Relaxed point defects in Lu6PtI10 (P-1)

Each is one defect in a periodic cell, named by the atoms that it adds and removes. Nearby atoms may have rearranged, and its site needn't be the most stable one. Unless it was free, the lattice is the bulk crystal's, which may come from another functional.

One interstitial Lu atom (I30Lu19Pt3, charge +2, atomic moments summing to 0.5 μB), loosely relaxed in r2SCAN+rVV10:
52
Lattice="-3.8746 -5.8619 -8.8163 -8.6508 -3.2616 8.7716 -9.9282 9.0868 0.0033" pbc="T T T"
Lu -14.694 1.961 -6.704
I -9.938 -2.553 -6.377
I -6.501 -4.61 -5.64
I -12.521 2.572 -4.69
Lu -7.526 -1.885 -4.598
I -16.141 0.661 -4.214
I -8.826 0.813 -4.212
I -4.812 -1.384 -3.299
I -12.198 -1.258 -3.209
I -11.141 5.766 -2.452
I -8.84 -3.454 -2.435
Lu -13.891 1.148 -2.221
Lu -6.452 1.065 -2.178
I -12.545 -5.109 -1.654
I -14.992 4.02 -1.666
Lu -17.046 -0.648 -1.554
I -7.429 3.962 -1.604
Lu -2.013 -0.655 -1.455
Lu -9.576 -0.615 -1.461
Lu -13.875 -2.304 -0.903
I -3.687 1.929 -0.875
I -18.646 1.968 -0.899
I -11.177 2.006 -0.877
Lu -6.462 -2.352 -0.778
Lu -8.827 6.713 -0.806
Pt -14.911 -0.005 -0.079
Pt -22.362 -0.069 -0.045
Pt -7.457 -0.025 0.012
Lu -13.45 -6.824 0.681
Lu -15.922 2.337 0.715
Lu -8.517 2.292 0.71
I -3.692 -2.054 0.781
I -18.646 -2.043 0.764
I -11.204 -2.047 0.794
Lu -5.296 0.525 1.405
Lu -20.233 0.586 1.421
Lu -12.793 0.606 1.424
I -14.921 -4.074 1.605
I -7.438 -4.035 1.556
I -9.762 5.017 1.61
Lu -15.969 -1.084 2.059
Lu -8.501 -1.179 2.16
I -11.226 -5.837 2.389
I -13.653 3.271 2.407
I -10.118 1.247 3.12
I -17.595 1.277 3.093
I -13.725 -0.771 4.083
I -6.214 -0.685 4.093
I -9.859 -2.599 4.644
I -15.84 4.555 5.602
I -12.307 2.51 6.361
Lu -7.551 -2.143 6.606

One interstitial Pt atom (I30Lu18Pt4, charge -2), loosely relaxed in r2SCAN+rVV10:
52
Lattice="-3.8746 -5.8619 -8.8163 -8.6508 -3.2616 8.7716 -9.9282 9.0868 0.0033" pbc="T T T"
Lu -14.777 2.078 -6.623
I -10.207 -2.772 -6.214
I -6.574 -4.638 -5.665
I -12.541 2.499 -4.543
I -16.085 0.502 -4.304
I -8.774 0.662 -4.16
I -12.314 -1.288 -3.118
I -4.722 -1.218 -3.099
I -8.722 -3.132 -2.609
I -11.093 5.869 -2.275
Lu -14.013 1.122 -2.157
Lu -6.467 1.136 -2.184
I -8.489 -6.717 -1.668
Lu -17.166 -0.729 -1.657
I -7.671 3.874 -1.669
I -12.5 -5.075 -1.61
I -14.89 4.066 -1.613
Lu -9.655 -0.584 -1.492
Lu -1.973 -0.545 -1.384
Lu -14.035 -2.396 -0.784
Lu -6.47 -2.341 -0.827
I -11.291 1.979 -0.785
I -3.714 2.026 -0.801
Lu -8.697 6.841 -0.594
Pt -15.03 -0.066 -0.075
Pt -7.507 -0.021 -0.047
Pt -22.345 0.032 0.091
I -18.523 -2.84 0.571
Pt -17.97 0.272 0.633
Lu -16.212 2.281 0.662
Lu -13.478 -6.726 0.789
I -11.296 -1.989 0.802
I -3.715 -1.998 0.804
Lu -8.529 2.3 0.753
Lu -5.372 0.57 1.413
I -7.557 -4.035 1.483
Lu -13.008 0.602 1.465
I -14.89 -4.059 1.626
I -9.869 5.036 1.615
Lu -20.33 0.74 1.767
Lu -16.258 -1.158 2.072
Lu -8.582 -1.18 2.069
I -13.823 3.28 2.379
I -11.276 -5.629 2.525
I -10.225 1.208 3.077
I -17.539 1.435 3.497
I -6.318 -0.8 3.948
I -13.819 -0.741 4.085
I -9.721 -2.513 4.769
I -15.922 4.543 5.615
I -12.267 2.448 6.197
Lu -7.346 -2.059 6.834

One interstitial Pt atom (I30Lu18Pt4, charge -4), relaxed in r2SCAN+rVV10:
52
Lattice="-3.8746 -5.8619 -8.8163 -8.6508 -3.2616 8.7716 -9.9282 9.0868 0.0033" pbc="T T T"
Pt -11.435 1.394 -6.7
Lu -14.091 2.094 -6.443
I -10.174 -2.666 -6.228
I -6.507 -4.57 -5.671
I -8.682 0.606 -4.156
I -16.109 0.841 -4.189
I -12.62 3.061 -4.034
I -4.729 -1.291 -3.077
I -12.271 -1.138 -3.09
I -8.72 -3.197 -2.485
Lu -6.414 1.132 -2.155
I -10.968 5.922 -2.21
Lu -14.019 1.172 -2.043
I -7.904 3.758 -1.79
I -12.592 -5.046 -1.652
Lu -17.294 -0.599 -1.467
Lu -9.622 -0.569 -1.458
I -15.097 4.037 -1.421
Lu -1.981 -0.595 -1.297
I -18.668 2.308 -1.134
I -3.696 2.048 -0.77
Lu -14.117 -2.356 -0.746
Lu -6.422 -2.328 -0.73
I -11.324 1.905 -0.606
Lu -8.376 6.915 -0.41
I -17.991 -3.325 -0.111
Pt -12.397 -8.998 -0.008
Pt -15.13 -0.061 0.029
Pt -7.466 -0.008 0.002
Lu -13.416 -6.732 0.839
I -11.258 -2.014 0.803
Lu -16.213 2.203 0.777
Lu -8.512 2.312 0.787
I -3.732 -1.964 0.876
Lu -19.97 0.649 1.257
Lu -5.318 0.618 1.448
I -7.488 -3.988 1.632
Lu -13.088 0.477 1.585
I -9.996 4.899 1.62
I -14.706 -4.012 1.717
Lu -16.996 -1.218 1.727
Lu -8.534 -1.172 2.125
I -11.102 -5.755 2.418
I -13.849 3.241 2.399
I -10.137 1.16 3.126
I -17.659 1.349 3.287
I -6.268 -0.674 4.078
I -13.686 -0.704 4.25
I -9.84 -2.558 4.699
I -15.895 4.596 5.559
I -11.982 2.932 5.757
Lu -7.53 -2.072 6.66

One interstitial Pt atom (I30Lu18Pt4, charge -1, atomic moments summing to 0.6 μB), relaxed in r2SCAN+rVV10:
52
Lattice="-3.8746 -5.8619 -8.8163 -8.6508 -3.2616 8.7716 -9.9282 9.0868 0.0033" pbc="T T T"
Lu -14.764 2.091 -6.624
I -10.194 -2.745 -6.233
I -6.551 -4.631 -5.662
I -12.53 2.518 -4.552
I -16.095 0.532 -4.29
I -8.794 0.645 -4.157
I -12.348 -1.274 -3.108
I -4.728 -1.234 -3.101
I -8.741 -3.169 -2.579
I -11.095 5.852 -2.294
Lu -14.024 1.134 -2.157
Lu -6.475 1.122 -2.184
Lu -17.191 -0.758 -1.686
I -7.688 3.865 -1.686
I -8.534 -6.75 -1.596
I -12.498 -5.077 -1.607
I -14.917 4.053 -1.617
Lu -9.664 -0.595 -1.474
Lu -1.976 -0.558 -1.388
Lu -14.05 -2.392 -0.778
Lu -6.486 -2.339 -0.826
I -11.317 1.989 -0.786
I -3.7 2.021 -0.804
Lu -8.711 6.81 -0.631
Pt -15.067 -0.053 -0.061
Pt -7.513 -0.02 -0.043
Pt -22.324 0.021 0.062
I -18.498 -2.824 0.528
Pt -17.887 0.278 0.637
Lu -16.174 2.344 0.71
Lu -13.466 -6.735 0.791
I -11.328 -1.984 0.825
I -3.704 -1.993 0.804
Lu -8.524 2.307 0.755
Lu -5.374 0.579 1.409
I -7.562 -4.023 1.501
Lu -13.018 0.609 1.477
I -14.882 -4.06 1.627
I -9.836 5.063 1.637
Lu -20.321 0.707 1.718
Lu -16.245 -1.185 2.133
Lu -8.577 -1.165 2.081
I -13.788 3.295 2.389
I -11.241 -5.67 2.509
I -10.221 1.22 3.083
I -17.478 1.442 3.488
I -6.306 -0.784 3.961
I -13.807 -0.746 4.088
I -9.764 -2.513 4.756
I -15.943 4.542 5.586
I -12.247 2.447 6.187
Lu -7.397 -2.056 6.765

One interstitial Pt atom (I30Lu18Pt4, charge -3, atomic moments summing to 0.5 μB), loosely relaxed in r2SCAN+rVV10:
52
Lattice="-3.8746 -5.8619 -8.8163 -8.6508 -3.2616 8.7716 -9.9282 9.0868 0.0033" pbc="T T T"
Pt -11.375 1.377 -6.867
Lu -14.046 2.055 -6.45
I -10.179 -2.641 -6.236
I -6.501 -4.589 -5.663
I -16.099 0.819 -4.182
I -8.721 0.638 -4.132
I -12.592 3.029 -4.06
I -4.731 -1.274 -3.082
I -12.267 -1.156 -3.084
I -8.712 -3.215 -2.467
I -11.031 5.906 -2.228
Lu -6.427 1.127 -2.143
Lu -13.989 1.173 -2.052
I -7.909 3.789 -1.765
I -12.592 -5.06 -1.628
Lu -17.229 -0.623 -1.517
Lu -9.617 -0.584 -1.441
I -15.076 4.046 -1.444
Lu -2.002 -0.59 -1.294
I -18.65 2.244 -1.091
I -3.698 2.071 -0.767
Lu -14.069 -2.345 -0.742
Lu -6.413 -2.315 -0.728
I -11.319 1.903 -0.612
Lu -8.521 6.855 -0.517
I -18.024 -3.231 -0.08
Pt -12.395 -9.008 -0.024
Pt -15.13 -0.049 0.024
Pt -7.466 -0.001 0.018
I -11.266 -2.01 0.826
Lu -16.141 2.258 0.784
Lu -8.522 2.307 0.804
Lu -13.427 -6.754 0.862
I -3.731 -1.955 0.882
Lu -20.017 0.666 1.272
Lu -5.313 0.637 1.461
I -7.484 -3.992 1.63
Lu -13.078 0.486 1.591
I -10.025 4.903 1.626
I -14.74 -3.997 1.715
Lu -16.848 -1.238 1.798
Lu -8.523 -1.169 2.138
I -11.121 -5.758 2.436
I -13.811 3.264 2.405
I -10.16 1.153 3.132
I -17.66 1.339 3.243
I -6.262 -0.655 4.095
I -13.776 -0.692 4.228
I -9.868 -2.555 4.703
I -15.896 4.606 5.563
I -11.986 2.881 5.804
Lu -7.554 -2.06 6.63

One interstitial Pt atom (I30Lu18Pt4, charge +1, atomic moments summing to 0.6 μB), relaxed in r2SCAN+rVV10:
52
Lattice="-3.8746 -5.8619 -8.8163 -8.6508 -3.2616 8.7716 -9.9282 9.0868 0.0033" pbc="T T T"
Lu -14.859 2.09 -6.686
I -10.092 -2.589 -6.361
I -6.584 -4.594 -5.681
I -12.582 2.534 -4.694
I -16.201 0.774 -4.164
I -8.715 0.679 -4.119
I -12.274 -1.299 -3.17
I -4.814 -1.27 -3.156
I -8.732 -3.264 -2.51
I -11.202 5.767 -2.419
Lu -13.873 1.116 -2.2
Lu -6.448 1.137 -2.151
Lu -17.003 -0.837 -1.813
I -12.614 -5.129 -1.659
I -15.012 3.967 -1.65
I -7.544 3.977 -1.595
Lu -9.616 -0.639 -1.475
Lu -2.146 -0.65 -1.492
I -9.067 -6.719 -0.85
Lu -13.912 -2.423 -0.825
Lu -6.465 -2.351 -0.805
I -11.227 1.981 -0.845
I -3.735 1.975 -0.831
Lu -8.908 6.739 -0.757
Pt -14.918 -0.051 -0.073
Pt -7.488 -0.014 -0.007
Pt -0.024 0.002 -0.009
Pt -17.612 0.374 0.438
Lu -13.565 -6.777 0.744
I -11.243 -2.06 0.812
I -3.767 -2.026 0.826
Lu -8.493 2.333 0.792
Lu -15.886 2.445 0.799
I -18.869 -2.207 0.912
Lu -20.342 0.637 1.436
Lu -12.81 0.571 1.463
Lu -5.354 0.609 1.467
I -14.951 -4.017 1.559
I -7.395 -4 1.61
I -9.932 5.063 1.612
Lu -16.066 -1.197 2.149
Lu -8.512 -1.162 2.145
I -11.341 -5.826 2.49
I -13.594 3.249 2.492
I -10.147 1.219 3.139
I -17.544 1.33 3.296
I -13.75 -0.744 4.069
I -6.258 -0.697 4.109
I -9.858 -2.587 4.649
I -15.886 4.545 5.615
I -12.304 2.33 6.364
Lu -7.581 -2.123 6.637

One interstitial I atom (I31Lu18Pt3, charge -1), relaxed in r2SCAN+rVV10:
52
Lattice="-3.8746 -5.8619 -8.8163 -8.6508 -3.2616 8.7716 -9.9282 9.0868 0.0033" pbc="T T T"
Pt -13.738 3.204 -8.716
Lu -14.85 2.004 -6.634
I -10.167 -2.675 -6.396
I -6.592 -4.718 -5.671
I -12.715 2.633 -4.589
I -16.221 0.605 -4.087
I -7.747 -1.677 -3.791
I -9.147 1.558 -3.843
I -12.323 -1.324 -3.123
I -4.419 -1.307 -3.007
I -11.075 5.721 -2.357
Lu -6.567 0.876 -2.301
Lu -13.96 1.083 -2.102
I -15.097 3.971 -1.666
I -12.795 -5.199 -1.649
Lu -9.625 -0.731 -1.562
I -9.33 -3.767 -1.463
I -7.375 4.044 -1.452
Lu -17.105 -0.7 -1.405
Lu -2.027 -0.662 -1.374
Lu -6.641 -2.432 -0.943
I -18.665 1.85 -0.782
I -3.756 1.929 -0.791
Lu -13.972 -2.375 -0.706
I -11.293 1.952 -0.742
Lu -8.843 6.713 -0.677
Pt -7.53 -0.083 -0.028
Pt -14.995 -0.031 0.061
Lu -8.523 2.26 0.712
Lu -13.57 -6.83 0.788
I -3.744 -2.072 0.843
Lu -15.955 2.359 0.777
I -18.722 -2.052 0.955
I -11.356 -1.965 0.987
Lu -5.39 0.518 1.411
Lu -20.315 0.598 1.535
Lu -12.872 0.597 1.542
I -14.982 -4.032 1.608
I -7.21 -3.971 1.748
I -9.869 5.032 1.69
Lu -8.522 -1.203 2.138
Lu -16.077 -1.1 2.234
I -11.265 -5.772 2.377
I -13.675 3.281 2.493
I -17.644 1.441 3.106
I -10.151 1.215 3.156
I -13.778 -0.748 4.191
I -6.281 -0.648 4.171
I -9.786 -2.636 4.696
I -15.873 4.55 5.709
I -12.367 2.52 6.395
Lu -7.58 -2.123 6.709

One interstitial I atom (I31Lu18Pt3, charge -3), loosely relaxed in r2SCAN+rVV10:
52
Lattice="-3.8746 -5.8619 -8.8163 -8.6508 -3.2616 8.7716 -9.9282 9.0868 0.0033" pbc="T T T"
Lu -14.628 2.158 -6.534
I -11.099 1.106 -6.267
I -10.213 -2.648 -6.249
I -6.584 -4.485 -5.705
I -13.054 3.325 -4.238
I -8.308 0.392 -4.138
I -16.292 0.931 -4.117
I -12.233 -1.079 -3.117
I -4.659 -1.322 -3.013
I -8.732 -3.245 -2.423
I -10.908 5.929 -2.286
Lu -14.064 1.216 -2.083
Lu -6.313 1.155 -2.09
I -7.92 3.737 -1.8
I -12.575 -5.065 -1.689
Lu -17.32 -0.615 -1.482
Lu -9.579 -0.552 -1.478
Lu -1.957 -0.616 -1.328
I -15.116 4.046 -1.332
I -18.71 2.269 -0.973
Lu -14.062 -2.322 -0.833
I -3.64 2.027 -0.759
Lu -6.441 -2.326 -0.701
I -11.332 1.948 -0.735
Lu -8.369 6.905 -0.382
I -17.917 -3.369 -0.309
Pt -15.122 -0.055 -0.014
Pt -7.459 0.006 0.025
Pt -22.323 0.037 0.069
Lu -13.389 -6.703 0.8
I -11.246 -1.989 0.769
Lu -16.196 2.191 0.819
Lu -8.546 2.318 0.766
I -3.686 -1.945 0.916
Lu -20.06 0.61 1.38
Lu -13.069 0.478 1.548
Lu -5.343 0.633 1.49
I -10.158 4.973 1.545
I -14.653 -3.987 1.643
I -7.462 -3.98 1.694
Lu -16.823 -1.341 1.678
Lu -8.531 -1.166 2.141
I -11.073 -5.722 2.371
I -13.857 3.225 2.417
I -10.178 1.173 3.068
I -17.655 1.21 3.269
I -6.269 -0.674 4.126
I -13.643 -0.682 4.246
I -9.827 -2.529 4.737
I -11.88 3.067 5.633
I -15.947 4.564 5.581
Lu -7.502 -2.11 6.724

One interstitial I atom (I31Lu18Pt3, charge -2, atomic moments summing to 0.4 μB), loosely relaxed in r2SCAN+rVV10:
52
Lattice="-3.8746 -5.8619 -8.8163 -8.6508 -3.2616 8.7716 -9.9282 9.0868 0.0033" pbc="T T T"
Lu -14.709 2.179 -6.538
I -10.195 -2.612 -6.287
I -11.022 1.144 -6.325
I -6.592 -4.459 -5.695
I -13.057 3.321 -4.284
I -8.329 0.344 -4.119
I -16.304 0.953 -4.099
I -12.211 -1.063 -3.146
I -4.668 -1.315 -3.013
I -8.748 -3.289 -2.381
I -10.934 5.902 -2.286
Lu -6.328 1.149 -2.091
Lu -14.024 1.234 -2.092
I -7.902 3.757 -1.787
I -12.562 -5.074 -1.682
Lu -17.214 -0.622 -1.536
Lu -9.58 -0.574 -1.466
Lu -1.998 -0.616 -1.351
I -15.116 4.043 -1.358
Lu -13.984 -2.306 -0.86
I -18.714 2.185 -0.913
I -3.659 2.044 -0.773
Lu -6.451 -2.33 -0.696
I -11.311 1.961 -0.745
Lu -8.521 6.805 -0.428
I -17.931 -3.271 -0.334
Pt -15.088 -0.046 -0.016
Pt -7.459 0.007 0.037
Pt -22.339 0.014 0.058
Lu -13.433 -6.713 0.777
I -11.244 -1.996 0.781
Lu -16.151 2.225 0.838
Lu -8.552 2.32 0.778
I -3.691 -1.946 0.917
Lu -13.018 0.501 1.54
Lu -20.158 0.633 1.464
Lu -5.34 0.645 1.502
I -14.677 -3.973 1.615
I -10.157 4.988 1.59
I -7.461 -3.996 1.705
Lu -16.624 -1.384 1.768
Lu -8.518 -1.172 2.157
I -11.123 -5.705 2.371
I -13.825 3.235 2.432
I -10.186 1.159 3.074
I -17.636 1.196 3.258
I -6.262 -0.665 4.143
I -13.734 -0.707 4.185
I -9.848 -2.534 4.735
I -11.854 3.06 5.645
I -15.948 4.573 5.609
Lu -7.53 -2.105 6.702

Lu in place of one Pt atom (I30Lu19Pt2, charge +1, atomic moments summing to 1.2 μB), relaxed in r2SCAN+rVV10:
51
Lattice="-3.8746 -5.8619 -8.8163 -8.6508 -3.2616 8.7716 -9.9282 9.0868 0.0033" pbc="T T T"
Lu -12.928 3.384 -7.886
Lu -15.131 1.882 -6.549
I -10.135 -2.616 -6.444
I -6.686 -4.687 -5.662
I -12.757 2.459 -4.815
I -16.19 0.347 -4.2
I -8.842 0.739 -4.157
I -4.882 -1.299 -3.209
I -12.409 -1.333 -3.147
I -8.858 -3.235 -2.648
I -11.261 5.866 -2.407
Lu -6.512 1.038 -2.218
Lu -13.997 1.096 -2.221
I -18.438 2.258 -1.746
I -14.908 4.034 -1.703
I -12.642 -5.094 -1.598
I -7.461 3.947 -1.563
Lu -17.205 -0.638 -1.497
Lu -9.713 -0.645 -1.522
Lu -1.667 -0.496 -1.088
Lu -6.574 -2.383 -0.938
I -3.729 1.886 -0.866
I -11.291 1.978 -0.897
Lu -14.091 -2.373 -0.76
Lu -8.935 6.552 -0.842
Pt -7.572 -0.083 -0.059
Pt -15.066 0.018 -0.017
Lu -13.768 -6.676 0.729
I -3.817 -2.068 0.728
I -11.35 -2.1 0.817
Lu -8.555 2.262 0.753
Lu -15.76 2.491 0.759
I -18.963 -1.685 0.903
Lu -18.868 1.598 0.984
I -7.744 -4.225 1.389
Lu -5.435 0.532 1.407
Lu -12.864 0.558 1.426
I -15.063 -4.012 1.646
I -9.91 4.981 1.568
Lu -8.644 -1.229 2.077
Lu -16.06 -1.071 2.195
I -11.321 -6.189 2.415
I -13.56 3.258 2.506
I -10.215 1.173 3.128
I -17.329 1.364 3.481
I -6.417 -0.807 3.961
I -13.72 -0.76 4.095
I -9.821 -2.641 4.821
I -15.937 4.523 5.649
I -12.509 2.48 6.487
Lu -7.487 -2.09 6.771

Lu in place of one Pt atom (I30Lu19Pt2, charge +3, atomic moments summing to 1 μB), loosely relaxed in r2SCAN+rVV10:
51
Lattice="-3.8746 -5.8619 -8.8163 -8.6508 -3.2616 8.7716 -9.9282 9.0868 0.0033" pbc="T T T"
Lu -14.688 2.517 -7.443
I -10.397 -2.326 -6.39
Lu -12.368 0.278 -5.904
I -6.513 -4.571 -5.83
I -15.506 0.705 -4.733
I -12.225 2.827 -4.456
I -8.781 0.691 -4.184
I -4.921 -1.26 -3.285
I -12.319 -1.277 -3.232
I -8.742 -3.321 -2.553
I -11.157 5.866 -2.589
Lu -13.967 1.233 -2.198
Lu -6.472 1.19 -2.201
I -12.605 -5.142 -1.655
Lu -2.373 -0.677 -1.748
I -15.048 4.036 -1.716
I -7.565 4.056 -1.699
Lu -17.151 -0.558 -1.573
Lu -9.598 -0.692 -1.52
I -11.26 1.873 -0.924
I -3.726 2.024 -0.894
Lu -14.069 -2.351 -0.812
Lu -6.498 -2.349 -0.827
I -18.907 1.955 -0.841
Lu -8.954 6.727 -0.761
Pt -15.046 0.034 -0.093
Pt -7.486 -0.002 -0.064
Lu -8.587 2.296 0.626
I -3.703 -1.915 0.693
Lu -16.059 2.407 0.694
Lu -13.515 -6.484 0.849
I -18.773 -2.062 0.822
I -11.304 -2.013 0.761
I -10.343 4.793 1.117
Lu -12.908 0.62 1.412
Lu -5.388 0.663 1.425
I -7.493 -3.99 1.547
Lu -20.395 0.586 1.526
I -15.051 -3.969 1.572
Lu -16.058 -1.077 2.103
Lu -8.499 -1.129 2.117
I -11.199 -5.743 2.429
I -13.8 3.287 2.414
I -17.671 1.311 3.063
I -10.213 1.251 3.055
I -6.216 -0.646 4.021
I -13.774 -0.682 4.053
I -9.828 -2.487 4.744
I -16.101 4.715 5.723
I -12.428 2.643 6.246
Lu -7.96 -2.302 7.164

Lu in place of one Pt atom (I30Lu19Pt2, charge -1, atomic moments summing to 1.1 μB), relaxed in r2SCAN+rVV10:
51
Lattice="-3.8746 -5.8619 -8.8163 -8.6508 -3.2616 8.7716 -9.9282 9.0868 0.0033" pbc="T T T"
Lu -14.426 2.524 -7.605
I -10.115 -2.611 -6.487
I -6.551 -4.713 -5.727
Lu -3.716 -4.152 -4.755
I -12.576 2.159 -4.847
I -16.29 0.56 -4.163
I -8.74 0.611 -4.209
I -4.829 -1.403 -3.348
I -12.292 -1.462 -3.21
I -11.323 5.693 -2.708
I -8.706 -3.373 -2.523
Lu -13.991 0.948 -2.289
Lu -6.469 1.127 -2.219
I -14.939 3.948 -1.856
I -12.594 -5.21 -1.668
I -7.57 3.958 -1.748
Lu -17.178 -0.706 -1.565
Lu -9.62 -0.707 -1.56
Lu -2.183 -0.656 -1.57
I -11.263 1.908 -0.967
Lu -14.012 -2.485 -0.851
I -18.753 1.929 -0.908
I -3.774 1.955 -0.914
Lu -8.933 6.658 -0.864
Lu -6.429 -2.362 -0.84
Pt -15.01 -0.118 -0.105
Pt -7.502 -0.048 -0.097
Lu -16.036 2.211 0.643
I -11.241 -2.031 0.738
I -3.704 -2.018 0.716
Lu -8.532 2.302 0.659
Lu -13.466 -6.762 0.801
I -18.744 -2.084 0.754
Lu -12.888 0.542 1.351
Lu -5.365 0.553 1.373
I -9.98 5.041 1.418
I -7.366 -4.059 1.498
Lu -20.315 0.641 1.481
I -14.961 -4.096 1.566
Lu -16.064 -1.225 2.044
Lu -8.5 -1.184 2.086
I -11.012 -5.535 2.187
I -13.744 3.232 2.295
I -10.198 1.221 3.028
I -17.611 1.227 3.079
I -13.748 -0.788 4.015
I -6.23 -0.715 3.978
I -9.814 -2.551 4.704
I -16.018 4.598 5.645
I -12.427 2.464 6.286
Lu -7.929 -2.489 7.308

Lu in place of one Pt atom (I30Lu19Pt2, charge -3), loosely relaxed in r2SCAN+rVV10:
51
Lattice="-3.8746 -5.8619 -8.8163 -8.6508 -3.2616 8.7716 -9.9282 9.0868 0.0033" pbc="T T T"
I -10.254 -2.594 -6.337
Lu -14.809 2.781 -5.787
I -6.848 -4.195 -5.597
I -12.233 2.4 -4.49
I -16.233 0.642 -4.122
I -8.633 0.584 -4.135
I -4.908 -1.317 -3.3
I -12.29 -1.38 -3.145
I -8.769 -3.344 -2.335
I -11.078 6.1 -2.277
Lu -13.948 1.04 -2.192
Lu -6.356 1.098 -2.162
I -7.531 3.899 -1.861
Lu -2.477 -0.215 -1.754
I -14.964 3.981 -1.682
I -12.613 -5.186 -1.646
Lu -9.59 -0.643 -1.48
Lu -17.292 -0.64 -1.379
Lu -14.01 -2.418 -0.821
Lu -6.378 -2.312 -0.76
I -18.784 2.004 -0.849
I -11.233 1.964 -0.844
I -3.877 2.255 -0.738
Pt -15 -0.058 -0.037
Pt -7.477 0 -0.036
Lu -10.524 8.035 0.201
Lu -13.505 -7.131 0.627
Lu -8.522 2.366 0.647
I -3.668 -1.831 0.726
Lu -16.057 2.271 0.696
I -11.234 -2.033 0.784
I -18.554 -2.281 0.942
Lu -20.525 0.296 1.278
Lu -12.863 0.575 1.398
I -9.771 5.139 1.392
Lu -5.365 0.641 1.454
I -14.812 -4.006 1.579
I -7.415 -4.028 1.554
Lu -15.982 -1.206 2.132
Lu -8.492 -1.127 2.12
I -13.688 3.294 2.286
I -11.257 -5.99 2.377
I -17.681 1.186 3.053
I -10.177 1.292 3.055
I -13.655 -0.73 4.07
I -6.267 -0.651 4.095
I -9.817 -2.578 4.499
I -15.827 4.612 5.375
I -12.414 2.591 6.282
Lu -7.76 -2.425 6.948
Lu -16.966 3.43 7.835

Lu in place of one Pt atom (I30Lu19Pt2, charge +2, atomic moments summing to 1.6 μB), relaxed in r2SCAN+rVV10:
51
Lattice="-3.8746 -5.8619 -8.8163 -8.6508 -3.2616 8.7716 -9.9282 9.0868 0.0033" pbc="T T T"
Lu -14.764 2.211 -6.856
I -10.226 -2.402 -6.431
Lu -11.65 0.327 -5.953
I -6.527 -4.547 -5.8
I -12.636 2.793 -4.6
I -8.961 0.746 -4.273
I -16.191 0.784 -4.291
I -12.379 -1.19 -3.345
I -4.787 -1.179 -3.151
I -8.757 -3.234 -2.577
I -11.188 5.895 -2.376
Lu -14.024 1.213 -2.2
Lu -6.437 1.217 -2.157
I -12.607 -5.11 -1.703
Lu -17.116 -0.535 -1.697
I -15.063 4.048 -1.67
I -7.637 4.05 -1.632
Lu -9.623 -0.618 -1.512
Lu -2.073 -0.526 -1.454
I -18.794 1.998 -0.948
I -11.27 1.999 -0.927
Lu -14.068 -2.385 -0.822
Lu -6.476 -2.32 -0.846
I -3.727 2.072 -0.848
Lu -9.026 7.04 -0.652
Pt -15.034 -0.001 -0.105
Pt -7.505 0.021 -0.052
I -18.617 -2.13 0.54
Lu -13.5 -6.858 0.613
I -11.291 -2.01 0.713
Lu -16.072 2.341 0.698
Lu -8.597 2.321 0.673
I -3.721 -1.942 0.782
Lu -20.456 0.514 1.255
Lu -12.906 0.617 1.386
Lu -5.374 0.606 1.417
I -14.949 -4.041 1.549
I -7.5 -3.995 1.521
I -10.158 5.011 1.571
Lu -16.029 -1.148 2.046
Lu -8.541 -1.15 2.103
I -11.311 -5.886 2.307
I -13.793 3.281 2.379
I -17.797 1.192 2.974
I -10.223 1.245 3.062
I -13.828 -0.665 4.065
I -6.326 -0.621 4.086
I -9.918 -2.549 4.646
I -16.028 4.604 5.644
I -12.398 2.612 6.207
Lu -7.727 -2.156 6.696

Lu in place of one Pt atom (I30Lu19Pt2, charge +4, atomic moments summing to 0.5 μB), loosely relaxed in r2SCAN+rVV10:
51
Lattice="-3.8746 -5.8619 -8.8163 -8.6508 -3.2616 8.7716 -9.9282 9.0868 0.0033" pbc="T T T"
I -10.459 -2.325 -6.391
I -6.444 -4.749 -5.917
Lu -12.524 0.285 -5.768
I -15.454 0.648 -4.748
I -12.124 2.856 -4.377
I -8.754 0.61 -4.223
I -4.977 -1.306 -3.399
I -12.3 -1.329 -3.173
I -8.758 -3.362 -2.583
Lu -6.555 1.132 -2.26
Lu -13.954 1.232 -2.186
I -10.93 6.799 -2.113
I -7.671 3.959 -1.867
I -15.083 4.008 -1.772
I -12.58 -5.24 -1.669
Lu -2.934 -0.072 -1.683
Lu -9.6 -0.739 -1.522
Lu -17.118 -0.555 -1.544
Lu -6.509 -2.387 -0.864
I -11.241 1.839 -0.916
Lu -14.031 -2.375 -0.772
I -18.99 1.851 -0.824
I -3.994 2.465 -0.724
Lu -8.384 6.546 -0.64
Pt -15.003 0.03 -0.068
Pt -7.482 -0.032 -0.073
Lu -8.606 2.253 0.619
Lu -13.609 -6.619 0.727
I -3.783 -1.912 0.667
Lu -16.044 2.412 0.69
I -11.272 -2.056 0.776
I -18.547 -2.073 0.918
I -10.304 4.832 1.043
Lu -10.822 8.195 1.031
Lu -12.864 0.638 1.422
I -7.522 -4.011 1.53
Lu -20.455 0.413 1.494
Lu -5.435 0.645 1.487
I -14.928 -3.977 1.628
Lu -8.521 -1.153 2.108
Lu -15.947 -1.042 2.173
I -11.287 -5.934 2.39
I -13.764 3.328 2.357
I -17.665 1.311 3.043
I -10.192 1.284 3.04
I -6.266 -0.711 4.049
I -13.709 -0.636 4.119
I -10.034 -2.341 4.725
I -15.925 4.628 5.675
I -12.347 2.688 6.206
Lu -8.027 -2.534 7.027
